Relaxed structures from a DFT study of gaseous AsBr2; name: arsenic dibromide

They can include metastable forms and fragments. An ion may have rearranged or come apart. Learned potentials proposed many of the starting structures.

The neutral form of AsBr2 (1 As and 2 Br atoms, doublet), relaxed in ωB97X-D3(BJ):
3
pbc="F F F"
As -0.408 0.551 -0.705
Br -1.09 0.186 1.462
Br 1.498 -0.737 -0.757

The cation of AsBr2 (1 As and 2 Br atoms, charge +1, singlet), relaxed in ωB97X-D3(BJ):
3
pbc="F F F"
As -0.424 0.449 -0.675
Br -1.057 0.217 1.429
Br 1.482 -0.665 -0.754

The anion of AsBr2 (1 As and 2 Br atoms, charge -1, singlet), relaxed in ωB97X-D3(BJ):
3
pbc="F F F"
As -0.403 0.566 -0.793
Br -1.168 0.249 1.472
Br 1.571 -0.814 -0.679
